Relaxed surfaces of Nd4Se5Te (I-4)

Miller indices refer to the conventional cell with roughly a = 9.0 Å, c = 27.4 Å. A slab's termination, or an adsorbate's site, needn't be the most stable one. Unless it was free, the lattice is the bulk crystal's, which may come from another functional.

A (323) slab (80 Nd, 100 Se and 20 Te atoms), relaxed in r2SCAN with the first 82 atoms held:
200
Lattice="19.7345 0 0 2.862 23.3113 0 0 0 28.9336" pbc="T T F"
Nd 1.495 3.768 12.028
Nd 3.421 19.291 12.035
Se 20.944 14.759 12.221
Se 22.117 22.312 12.189
Se 10.269 6.835 12.264
Se 20.168 6.766 12.271
Se 11.153 14.627 12.257
Te 12.135 22.234 12.286
Se 8.067 3.153 12.626
Nd 13.343 6.195 12.602
Se 8.975 10.953 12.577
Te 9.857 18.798 12.684
Nd 15.416 21.577 12.665
Se 7.793 21.729 12.673
Se 7.057 13.798 12.775
Se 6.067 6.018 12.858
Nd 18.454 13.383 13.121
Nd 17.606 5.52 13.195
Nd 19.642 21.128 13.317
Se 11.59 4.053 13.789
Se 12.488 11.759 13.758
Nd 15.899 17.461 13.81
Se 13.722 19.415 13.83
Nd 14.014 2.089 13.891
Se 19.04 3.06 13.921
Nd 14.859 9.974 13.884
Se 20.968 18.535 13.948
Nd 5.145 3.351 13.994
Te 20.155 10.81 13.964
Te 3.854 13.127 14.007
Nd 9.868 1.372 14.117
Se 2.467 1.57 14.137
Se 4.324 17.041 14.107
Nd 7.007 18.791 14.147
Se 4.879 20.818 14.138
Se 2.927 5.334 14.152
Se 3.542 9.066 14.218
Nd 10.67 9.143 14.229
Nd 6.135 10.893 14.194
Nd 11.908 16.832 14.151
Nd 8.776 5.405 14.443
Nd 9.712 13.193 14.436
Se 6.564 0.873 14.63
Se 7.737 8.426 14.598
Se 16.508 0.741 14.666
Te 17.49 8.348 14.695
Se 8.65 16.191 14.679
Se 18.486 16.26 14.673
Se 16.284 12.578 15.035
Nd 21.56 15.621 15.01
Se 17.192 20.379 14.986
Te 15.212 4.912 15.093
Nd 1.036 7.691 15.073
Se 13.148 7.843 15.081
Se 15.274 23.223 15.183
Se 14.284 15.443 15.266
Nd 6.937 22.809 15.53
Nd 6.088 14.946 15.604
Nd 5.262 7.242 15.725
Nd 1.519 3.575 16.219
Se 19.077 5.529 16.238
Se 19.807 13.478 16.198
Se 20.705 21.184 16.166
Nd 2.496 11.514 16.3
Se 7.522 12.485 16.329
Nd 3.341 19.4 16.292
Se 6.588 4.649 16.357
Nd 13.362 12.777 16.403
Te 8.638 20.236 16.372
Te 12.071 22.552 16.416
Se 9.679 3.155 16.516
Se 10.234 6.932 16.546
Nd 18.085 10.797 16.525
Se 10.684 10.995 16.546
Nd 17.263 2.946 16.56
Nd 12.362 4.905 16.555
Se 11.144 14.76 16.561
Se 11.759 18.491 16.626
Nd 18.887 18.569 16.637
Nd 14.352 20.319 16.602
Nd 17.929 22.619 16.845
Nd 16.993 14.831 16.852
Se 13.896 7.871 7.913
Se 14.797 15.643 8.036
Se 16.916 0.207 8.768
Se 17.602 8.257 8.909
Se 18.539 16.2 8.912
Te 10.345 17.679 8.959
Te 6.613 15.132 9.075
Se 8.449 2.029 9.244
Se 8.763 6.185 9.186
Nd 20.156 6.634 9.339
Nd 11.258 7.701 9.323
Se 9.796 13.643 9.329
Nd 22.25 22.223 9.348
Nd 15.686 5.981 9.417
Se 9.383 9.955 9.361
Se 13.75 12.415 9.365
Nd 21.048 14.4 9.413
Se 10.29 21.619 9.378
Nd 12.282 15.212 9.506
Nd 12.875 23.097 9.459
Nd 16.478 13.712 9.617
Se 14.938 20.635 9.592
Nd 18.074 21.421 9.639
Nd 14.961 9.735 9.72
Te 3.824 12.822 9.656
Nd 15.933 17.526 9.735
Se 5.101 20.935 9.823
Se 12.689 5.207 9.908
Se 2.853 5.32 9.922
Te 1.717 9.336 9.927
Se 0.682 1.51 10.157
Nd 7.215 12.252 10.179
Se 19.054 12.437 10.162
Se 2.611 17.084 10.165
Se 18.392 4.495 10.311
Nd 8.029 20.018 10.344
Se 20.457 20.011 10.333
Nd 10.036 4.066 10.643
Nd 12.157 19.479 10.812
Nd 11.289 11.726 10.919
Nd 8.692 15.947 11.205
Se 4.312 2.176 11.314
Nd 7.867 8.141 11.297
Se 5.591 9.865 11.325
Nd 6.726 0.671 11.429
Te 11.91 1.345 11.393
Nd 18.691 9.503 11.441
Se 6.302 17.909 11.429
Nd 17.707 1.609 11.509
Se 12.727 9.119 11.529
Nd 4.586 15.275 11.46
Se 13.642 17.003 11.485
Nd 19.613 17.275 11.454
Te 15.32 3.674 11.578
Nd 3.578 7.51 11.706
Se 15.799 7.604 11.797
Se 16.389 11.393 11.763
Se 16.754 15.454 11.836
Se 17.391 19.254 11.787
Se 17.913 23.032 11.882
Nd 5.319 23.099 11.864
Se 4.128 2.346 17.016
Se 14.911 10.26 16.959
Se 16.053 17.778 16.996
Se 13.992 2.335 17.09
Se 5.017 10.19 17.054
Te 5.919 17.732 17.185
Se 19.701 1.442 17.412
Se 2.75 6.514 17.379
Se 21.408 17.21 17.447
Se 4.736 21.908 17.441
Se 20.566 9.338 17.543
Te 3.68 14.384 17.536
Nd 9.092 17.116 17.477
Nd 7.135 1.364 17.714
Nd 12.4 8.907 17.779
Nd 13.556 16.724 17.999
Nd 11.271 0.911 18.116
Nd 8.613 5.127 18.497
Nd 9.69 12.656 18.633
Se 15.783 21.979 18.601
Se 14.814 14.107 18.718
Se 7.686 14.858 18.736
Nd 4.648 4.624 18.787
Te 13.963 6.537 18.848
Nd 5.921 12.465 18.81
Nd 20.585 14.261 18.757
Nd 11.013 20.596 18.777
Nd 21.672 22.083 18.802
Nd 19.655 6.494 18.943
Se 6.088 7.131 18.906
Nd 6.732 20.15 18.9
Se 7.986 22.809 18.931
Se 16.597 0.981 19.034
Nd 2.565 0.858 19.06
Nd 3.599 8.704 19.11
Se 19.121 20.369 19.133
Se 18.167 12.503 19.158
Se 18.601 16.306 19.179
Se 17.32 4.657 19.377
Se 13.503 19.244 19.373
Nd 14.532 3.629 19.533
Se 1.726 3.874 19.535
Te 17.331 8.734 19.502
Nd 15.345 11.334 19.497
Se 12.491 11.294 19.586
Se 3.351 19.597 19.563
Te 11.405 3.759 19.705
Se 2.642 11.689 19.656
Se 6.91 3.355 19.909
Se 9.036 18.769 19.921
Te 8.928 0.092 20.031
Nd 18.967 2.398 20.036
Nd 20.624 18.29 19.961
Nd 19.891 10.274 20.186
Se 7.926 11.171 20.161
Se 0.572 0.102 21.022
Se 1.533 7.892 20.995

A (100) slab (48 Nd, 60 Se and 12 Te atoms), relaxed in r2SCAN with the first 46 atoms held:
120
Lattice="9.0044 0 0 0 27.3316 0 0 0 29.0505" pbc="T T F"
Se 2.895 1.789 12.262
Se 1.606 4.974 12.271
Se 2.862 10.835 12.272
Se 1.552 14.081 12.345
Te 2.785 20.082 12.332
Se 1.648 23.481 12.286
Nd 2.237 7.998 12.719
Nd 2.224 16.954 12.687
Nd 2.181 26.295 12.882
Se 8.376 8.692 13.248
Se 5.122 25.543 13.249
Se 8.302 26.916 13.195
Se 5.131 16.497 13.283
Se 8.361 17.516 13.291
Te 5.192 7.25 13.36
Nd 7.765 14.702 13.824
Nd 7.928 5.668 13.88
Nd 5.546 10.378 13.921
Nd 5.579 19.334 13.908
Nd 7.96 24.044 13.866
Nd 5.742 1.037 13.964
Te 8.315 20.916 14.427
Se 8.375 2.831 14.505
Se 5.146 3.85 14.496
Se 8.385 11.877 14.538
Se 5.131 22.358 14.539
Se 5.205 13.25 14.592
Nd 2.321 12.629 14.905
Nd 2.279 3.288 15.101
Nd 2.265 21.664 15.068
Se 2.95 0.415 15.442
Te 1.718 6.416 15.455
Se 2.854 9.815 15.501
Se 1.607 15.455 15.525
Se 2.896 18.64 15.516
Se 1.64 24.5 15.515
Nd 0 9.229 16.145
Nd 4.502 15.956 16.145
Nd 0 18.102 16.145
Nd 4.502 25.041 16.145
Se 6.055 0.415 16.847
Te 7.287 6.416 16.834
Se 6.151 9.815 16.788
Se 7.397 15.455 16.764
Se 6.108 18.64 16.773
Se 7.364 24.5 16.774
Se 5.612 0.767 7.601
Se 8.01 24.613 7.606
Te 7.643 6.277 7.68
Se 7.997 15.421 8.046
Se 3.975 12.879 8.188
Te 0.645 20.94 8.287
Nd 6.683 3.315 8.493
Nd 6.921 22.161 8.56
Nd 6.793 12.998 8.691
Se 0.561 2.763 8.814
Se 3.958 22.225 8.809
Se 3.822 3.946 8.862
Se 0.596 11.994 8.893
Nd 3.241 1.074 9.326
Nd 1.214 5.578 9.347
Nd 1.708 14.754 9.329
Nd 1.349 23.916 9.335
Nd 3.129 19.334 9.441
Nd 3.146 10.467 9.457
Nd 6.812 26.293 9.626
Te 3.88 7.371 9.779
Se 4.094 16.551 9.763
Se 0.703 8.652 10.124
Se 3.884 25.581 10.084
Se 0.742 26.868 10.118
Se 0.859 17.464 10.153
Nd 6.929 7.764 10.441
Nd 6.982 16.798 10.485
Se 6.132 10.577 10.782
Te 6.203 19.871 10.758
Se 6.083 1.707 11.018
Se 7.332 23.624 10.99
Se 7.392 4.902 11.109
Se 7.017 13.908 11.304
Nd 8.972 2.111 11.593
Nd 4.481 4.416 11.616
Nd 8.9 11.317 11.582
Nd 4.51 22.961 11.59
Nd 6.733 3.236 16.955
Nd 6.66 12.653 17.239
Nd 6.777 21.682 17.227
Se 3.897 3.86 17.748
Se 0.613 11.944 17.743
Se 0.599 2.966 17.758
Se 3.806 13.099 17.839
Se 3.906 22.26 17.753
Te 0.677 20.945 17.96
Nd 3.22 0.968 18.303
Nd 3.446 10.214 18.267
Nd 1.353 14.859 18.378
Nd 3.268 19.229 18.409
Nd 1.245 5.721 18.68
Nd 1.271 23.999 18.911
Se 3.931 16.394 19.017
Se 0.632 17.587 19.008
Se 4.028 25.588 19.108
Nd 6.928 26.235 19.129
Se 0.605 8.844 19.225
Nd 6.784 7.961 19.299
Nd 6.785 17.053 19.272
Se 0.707 27.091 19.671
Te 3.824 7.371 19.881
Se 5.972 10.785 20.072
Se 7.516 23.627 20.15
Se 5.992 1.71 20.165
Se 7.989 14.24 20.163
Nd 8.578 11.503 20.334
Te 5.777 19.852 20.316
Nd 8.837 2.439 20.403
Nd 4.787 4.342 20.351
Se 7.631 5.289 20.384
Nd 4.75 22.824 20.426
Se 2.128 3.901 21.161
Se 2.201 23.073 21.362

A (213) slab (48 Nd, 60 Se and 12 Te atoms), relaxed in r2SCAN with the first 47 atoms held:
120
Lattice="15.0763 0 0 2.6889 19.954 0 0 0 26.6152" pbc="T T F"
Se 1.222 8.659 11.289
Se 15.479 14.333 11.443
Te 8.542 1.033 11.533
Te 8.198 5.161 11.489
Se 4.578 7.682 11.501
Se 4.016 11.95 11.472
Se 14.897 18.576 11.451
Te 9.98 12.724 11.842
Se 7.875 16.058 11.939
Se 1.048 2.838 11.976
Se 14.119 6.058 11.99
Se 5.933 19.345 11.985
Se 12.246 9.342 12.084
Nd 2.003 5.896 12.294
Nd 6.71 13.317 12.392
Nd 8.824 19.076 12.438
Nd 11.055 6.637 12.488
Nd 13.088 12.372 12.503
Se 4.535 4.777 13.24
Se 2.394 17.014 13.24
Nd 6.829 7.257 13.342
Se 6.52 10.445 13.28
Se 15.79 11.396 13.255
Se 11.62 18.011 13.327
Nd 11.104 0.621 13.402
Se 10.926 3.788 13.366
Nd 3.421 9.697 13.366
Nd 2.565 13.804 13.423
Nd 14.344 16.352 13.355
Nd 3.349 2.076 13.691
Nd 13.814 3.611 13.798
Nd 10.294 15.364 13.786
Nd 5.301 17.074 13.847
Nd 14.46 8.832 13.927
Nd 9.584 10.4 13.878
Se 5.135 14.236 14.753
Se 12.812 14.259 14.822
Te 6.123 1.036 14.895
Se 1.916 7.567 14.854
Se 9.515 7.584 14.897
Se 13.609 0.895 14.972
Se 12.79 6.569 15.126
Se 12.208 10.812 15.135
Se 1.327 4.186 15.155
Te 8.542 13.223 15.217
Te 8.198 17.35 15.172
Se 4.578 19.872 15.184
Te 11.061 8.904 7.614
Se 6.865 15.488 7.813
Se 15 2.115 7.891
Te 10.278 0.754 8.003
Se 7.89 3.961 8.232
Se 3.819 10.784 8.192
Se 6.262 7.433 8.262
Se 1.975 14.146 8.388
Se 14.76 17.228 8.352
Nd 9.009 6.859 8.729
Nd 4.789 13.488 8.749
Nd 7.219 1.272 8.787
Nd 13.197 0.108 8.947
Nd 14.258 14.428 8.861
Se 3.612 18.765 9.103
Se 9.278 18.264 9.424
Se 2.328 4.838 9.456
Se 11.802 5.687 9.504
Se 13.808 11.57 9.452
Nd 13.255 8.602 9.581
Se 7.322 12.406 9.62
Nd 9.086 14.817 9.623
Nd 2.165 1.591 9.72
Nd 6.183 17.423 9.746
Nd 14.432 4.161 9.778
Nd 5.365 5.174 9.909
Nd 5.92 9.78 9.988
Nd 1.607 11.354 10.055
Nd 12.35 18.222 10.052
Nd 10.249 3.299 10.177
Se 4.948 2.13 10.272
Nd 17.09 16.61 10.323
Se 11.989 15.343 10.527
Se 12.8 2.061 11.091
Se 4.605 15.354 11.084
Te 8.812 8.749 11.194
Se 16.1 14.948 15.477
Se 5.173 8.1 15.599
Se 9.549 1.363 15.704
Se 3.253 11.513 15.824
Se 14.076 18.192 15.922
Nd 3.977 5.301 16.112
Te 7.189 5.01 16.205
Nd 10.985 18.549 16.207
Nd 17.118 18.027 16.342
Nd 10.461 4.78 16.437
Nd 6.155 11.616 16.623
Se 4.789 17.088 16.842
Nd 0.736 1.886 16.918
Nd 15.14 6.175 16.963
Nd 11.689 8.65 16.967
Nd 11.126 12.915 17.027
Nd 6.9 19.468 17.019
Se 13.326 3.743 17.074
Se 11.012 15.869 17.123
Se 3.702 2.449 17.209
Se 14.677 8.967 17.196
Se 9.208 10.389 17.157
Nd 3.467 14.572 17.349
Nd 2.94 8.998 17.377
Nd 11.924 1.175 17.473
Nd 7.739 7.915 17.485
Nd 14.055 15.395 17.459
Nd 7.497 2.213 17.57
Se 2.517 6.288 18.396
Se 14.362 0.079 18.537
Se 10.24 6.767 18.521
Se 9.439 19.58 18.477
Se 13.339 12.954 18.61
Se 16.543 16.258 18.657
Se 9.979 2.957 18.754
Te 5.775 13.482 18.876
Te 5.532 9.442 19.003

A (312) slab (64 Nd, 80 Se and 16 Te atoms), relaxed in r2SCAN with the first 80 atoms held:
160
Lattice="15.0763 0 0 4.3205 26.3647 0 0 0 29.4489" pbc="T T F"
Nd 4.021 4.716 11.944
Nd 8.967 11.346 11.966
Nd 11.687 19.76 11.975
Te 16.233 16.928 12.24
Se 5.561 2.162 12.367
Se 13.16 2.207 12.359
Nd 8.248 3.751 12.373
Nd 2.804 10.699 12.546
Te 14.795 20.332 12.457
Se 15.256 9.384 12.687
Se 5.867 11.274 12.715
Nd 6.349 14.6 12.808
Se 17.551 22.605 12.756
Se 9.89 1.305 12.91
Nd 18.064 19.671 12.922
Nd 7.741 26.223 12.901
Nd 6.252 8.314 12.969
Se 10.499 5.463 13.173
Nd 7.133 18.56 13.183
Se 9.143 8.701 13.326
Se 11.963 17.097 13.335
Se 4.564 17.17 13.327
Te 13.888 24.237 13.497
Nd 16.785 25.591 13.504
Se 4.615 26.197 13.573
Se 11.673 11.1 13.651
Nd 0.617 2.849 13.791
Se 8.651 16.118 13.912
Nd 5.006 23.296 14.048
Se 9.296 20.386 14.114
Se 13.854 5.465 14.173
Nd 1.284 7.058 14.233
Te 6.265 5.511 14.327
Nd 10.961 14.175 14.286
Se 7.966 23.56 14.27
Se 10.465 25.903 14.529
Se 8.372 12.727 14.566
Se 13.849 14.56 14.55
Nd 14.481 17.879 14.633
Se 2.83 4.545 14.675
Nd 11.031 22.952 14.732
Nd 11.656 3.217 14.754
Nd 14.375 11.631 14.762
Te 3.845 8.799 15.027
Se 5.093 20.443 15.146
Te 2.408 12.203 15.245
Se 12.571 20.398 15.155
Nd 15.257 21.987 15.16
Nd 5.493 2.57 15.334
Se 2.868 1.255 15.474
Se 8.556 3.145 15.503
Se 5.164 14.476 15.543
Nd 9.038 6.471 15.596
Nd 5.677 11.542 15.71
Nd 10.43 18.094 15.688
Se 16.9 19.541 15.697
Nd 8.941 0.186 15.757
Nd 9.822 10.431 15.97
Se 17.508 23.699 15.96
Se 11.832 0.572 16.114
Se 7.252 9.041 16.115
Se 14.652 8.968 16.123
Te 16.577 16.109 16.285
Nd 4.398 17.462 16.292
Se 14.362 2.971 16.439
Se 7.304 18.068 16.36
Nd 7.626 21.085 16.578
Se 11.34 7.989 16.699
Nd 7.695 15.167 16.836
Se 11.985 12.257 16.902
Se 5.788 23.701 16.96
Nd 8.293 25.294 17.021
Nd 13.65 6.046 17.074
Se 10.655 15.431 17.058
Te 13.274 23.747 17.115
Se 1.461 6.431 17.338
Se 13.154 17.775 17.316
Se 11.06 4.598 17.353
Nd 2.094 9.751 17.42
Se 9.84 22.781 17.462
Se 1.933 6.747 7.856
Se 2.055 1.198 8.153
Nd 1.421 4.037 8.813
Se 4.302 4.401 9.047
Se 13.732 2.982 9.073
Nd 4.577 7.566 9.2
Te 7.995 1.387 9.462
Nd 4.604 1.557 9.501
Se 3.005 10.084 9.497
Se 10.431 10.168 9.797
Nd 5.456 11.885 9.907
Se 10.367 4.494 10.008
Se 6.927 9.32 10.073
Nd 11.111 1.772 10.174
Se 12.97 7.749 10.243
Nd 15.939 7.989 10.164
Se 17.083 25.375 10.28
Nd 15.169 0.673 10.359
Nd 18.819 22.95 10.356
Se 7.697 13.548 10.46
Se 9.19 25.196 10.563
Te 6.938 5.964 10.656
Nd 9.798 7.517 10.731
Se 9.009 19.496 10.811
Se 5.971 24.369 11.012
Nd 12.883 10.808 11.162
Nd 12.987 5.071 11.299
Se 0.921 5.314 11.444
Se 11.43 13.611 11.362
Te 3.622 13.728 11.4
Se 2.325 2.201 11.458
Se 5.443 20.822 11.542
Nd 8.325 22.246 11.575
Se 3.449 7.592 11.85
Se 15.203 12.489 11.817
Nd 13.937 14.991 11.788
Se 11.201 22.647 11.767
Nd 11.737 25.802 11.833
Nd 2.04 3.587 17.468
Nd 13.836 14.909 17.528
Nd 18.54 21.424 17.453
Te 6.478 0.62 17.879
Se 15.3 12.265 17.935
Se 7.82 12.269 17.951
Nd 2.946 13.969 18.042
Nd 12.389 20.815 18.134
Te 4.947 3.96 18.168
Nd 8.122 3.245 18.343
Se 9.827 19.433 18.253
Nd 15.988 24.837 18.269
Se 4.493 11.336 18.398
Se 15.75 21.593 18.382
Se 7.934 6.293 18.572
Nd 15.942 18.535 18.553
Nd 12.825 2.128 18.699
Nd 13.219 9.998 18.674
Se 5.26 15.646 18.69
Se 3.763 18.991 18.809
Se 10.025 1.104 18.952
Nd 6.939 9.34 19.024
Nd 10.54 7.091 19.237
Se 9.919 9.843 19.29
Nd 10.538 12.902 19.417
Nd 11.122 17.099 19.549
Se 18.063 26.068 19.603
Se 15.225 4.006 19.748
Te 4.187 7.716 19.662
Se 13.342 7.229 19.827
Te 16.025 15.743 19.906
Nd 1.159 6.714 20.076
Nd 6.277 13.43 20.173
Se 12.665 14.746 20.197
Se 8.717 15.106 20.162
Se 15.97 9.723 20.27
Te 13.28 19.175 20.6
Nd 15.099 12.915 20.703
Se 12.619 11.441 21.034
Nd 3.72 10.437 21.074
Se 3.113 13.185 21.07
Se 6.516 10.822 21.538

A (215) slab (64 Nd, 80 Se and 16 Te atoms), relaxed in r2SCAN with the first 84 atoms held:
160
Lattice="19.7345 0 0 -9.4633 17.3175 0 0 0 30.9781" pbc="T T F"
Nd 8.445 13.718 12.04
Se 11.069 11.971 12.23
Nd 2.258 0.903 12.325
Se 9.606 0.977 12.358
Se -1.774 15.445 12.623
Se 3.002 6.731 12.651
Se 11.61 8.252 12.74
Se 15.147 5.877 12.758
Nd 0.681 4.853 12.89
Se -2.953 11.313 12.895
Nd 17.805 0.57 12.971
Se 7.045 11.247 12.952
Nd 5.952 8.273 13.117
Nd 13.613 10.736 13.168
Nd 4.796 4.178 13.313
Se 12.229 4.253 13.322
Te 1.353 10.706 13.492
Te -0.684 7.625 13.735
Se -5.297 16.384 13.669
Se 12.692 0.493 13.789
Se 7.892 3.591 13.853
Te -2.006 3.707 13.972
Nd 9.494 10.038 14
Se 6.982 15.439 14.034
Nd -7.629 14.606 14.114
Nd 1.018 15.783 14.061
Nd 6.749 0.597 14.162
Te 3.83 13.939 14.244
Nd 14.642 2.962 14.393
Nd -3.549 13.81 14.409
Se 2.319 2.998 14.476
Se -4.459 8.853 14.668
Se 0.361 0.094 14.751
Nd 13.062 6.87 14.932
Se -0.449 13.314 14.97
Se 9.488 13.291 14.991
Nd 10.419 2.613 15.069
Se 4.495 10 15.066
Se 8.022 7.75 15.181
Nd -1.437 10.275 15.189
Nd 2.283 8.01 15.282
Se 4.907 6.262 15.472
Nd 6.367 12.512 15.568
Se -6.02 12.586 15.6
Se 16.573 1.023 15.894
Se 11.798 9.737 15.865
Se 8.984 0.168 16
Se 5.447 2.543 15.983
Se 10.619 5.605 16.137
Nd 4.789 16.462 16.133
Se 0.882 5.538 16.194
Nd 2.179 12.179 16.214
Nd -0.211 2.565 16.359
Nd 7.451 5.027 16.41
Nd 8.904 15.787 16.555
Se -3.397 15.862 16.564
Te 14.924 4.998 16.734
Se 8.275 10.675 16.911
Te 12.888 1.916 16.978
Se -2.934 12.102 17.031
Se -7.734 15.2 17.095
Nd 3.331 4.329 17.242
Te 2.102 15.316 17.215
Se 0.82 9.73 17.276
Nd -5.145 10.074 17.303
Nd 5.943 8.897 17.356
Nd 10.857 12.206 17.404
Te -2.333 8.23 17.486
Nd -0.984 14.571 17.635
Nd 10.022 8.101 17.651
Se 6.427 14.607 17.718
Se 9.113 3.144 17.911
Se 4.47 11.703 17.993
Nd 6.899 1.162 18.174
Se 3.325 7.583 18.233
Se 13.123 7.605 18.212
Se -1.668 4.292 18.308
Nd -5.207 14.221 18.311
Se 1.859 2.041 18.423
Nd 12.135 4.566 18.431
Nd 15.854 2.301 18.524
Se 18.478 0.554 18.714
Nd 0.204 6.803 18.81
Se 7.552 6.878 18.842
Te 6.528 8.229 7.87
Se 12.869 11.922 8.373
Se 6.43 4.263 8.552
Se 11.226 7.573 8.562
Nd 4.659 2.054 9.131
Se 7.178 0.603 9.179
Nd 8.669 6.645 9.354
Se 9.282 12.362 9.441
Se -1.82 14.161 9.356
Se 14.184 4.176 9.463
Se 2.751 17.269 9.494
Se -6.368 16.874 9.62
Nd 4.654 6.332 9.741
Nd 11.318 10.099 9.841
Nd 6.886 10.737 9.85
Nd 11.963 13.891 9.96
Se 10.351 4.33 10.146
Se -1.045 10.095 10.087
Te 5.96 13.885 10.149
Nd 0.037 16.364 10.108
Se -1.03 6.255 10.575
Se 14.203 9.164 10.646
Te 4.076 9.397 10.614
Se 3.044 3.905 10.711
Nd -3.89 15.742 10.684
Nd 12.793 6.35 10.757
Nd 7.954 3.018 10.897
Te -0.271 2.306 10.955
Nd 12.416 2.369 10.983
Nd 16.656 4.154 10.952
Nd 0.988 8.587 11.233
Se 8.499 8.799 11.328
Nd -0.717 12.596 11.489
Se 1.629 14.402 11.525
Nd 4.24 15.885 11.581
Se 6.652 5.806 11.676
Nd -3.004 8.416 11.711
Se 15.301 1.511 11.782
Se 10.468 15.816 11.819
Se 5.342 1.677 11.894
Se -5.574 13.498 11.985
Se 5.565 4.109 19.108
Nd 15.653 6.399 19.313
Se 13.16 11.662 19.307
Nd -1.396 10.661 19.414
Se 1.057 12.558 19.377
Se -5.036 17.187 19.387
Nd 3.842 14.19 19.479
Se 4.992 17.192 19.485
Nd 2.62 10.111 19.64
Se 10.139 10.212 19.64
Se 9.692 14.165 19.635
Nd -8.054 16.508 19.726
Te -0.676 16.754 19.935
Nd 0.037 2.894 20.34
Te -2.785 13.449 20.35
Nd 7.192 15.626 20.298
Se 14.394 4.094 20.407
Nd 8.131 4.374 20.504
Se 10.545 6.378 20.485
Se 2.102 4.969 20.552
Nd 4.835 6.592 20.555
Se 5.576 9.35 20.606
Nd 3.811 2.346 20.804
Nd 12.477 8.813 20.806
Te -4.154 9.172 20.838
Se 0.335 8.793 20.901
Nd 11.297 12.493 21.311
Se -6.51 14.637 21.283
Nd 8.371 8.427 21.382
Nd -3.248 16.275 21.41
Se 5.582 13.887 21.637
Se 6.526 1.933 21.707
Se 1.447 1.118 22.028
Se 6.958 6.113 22.47
Te 10.701 9.944 23.176
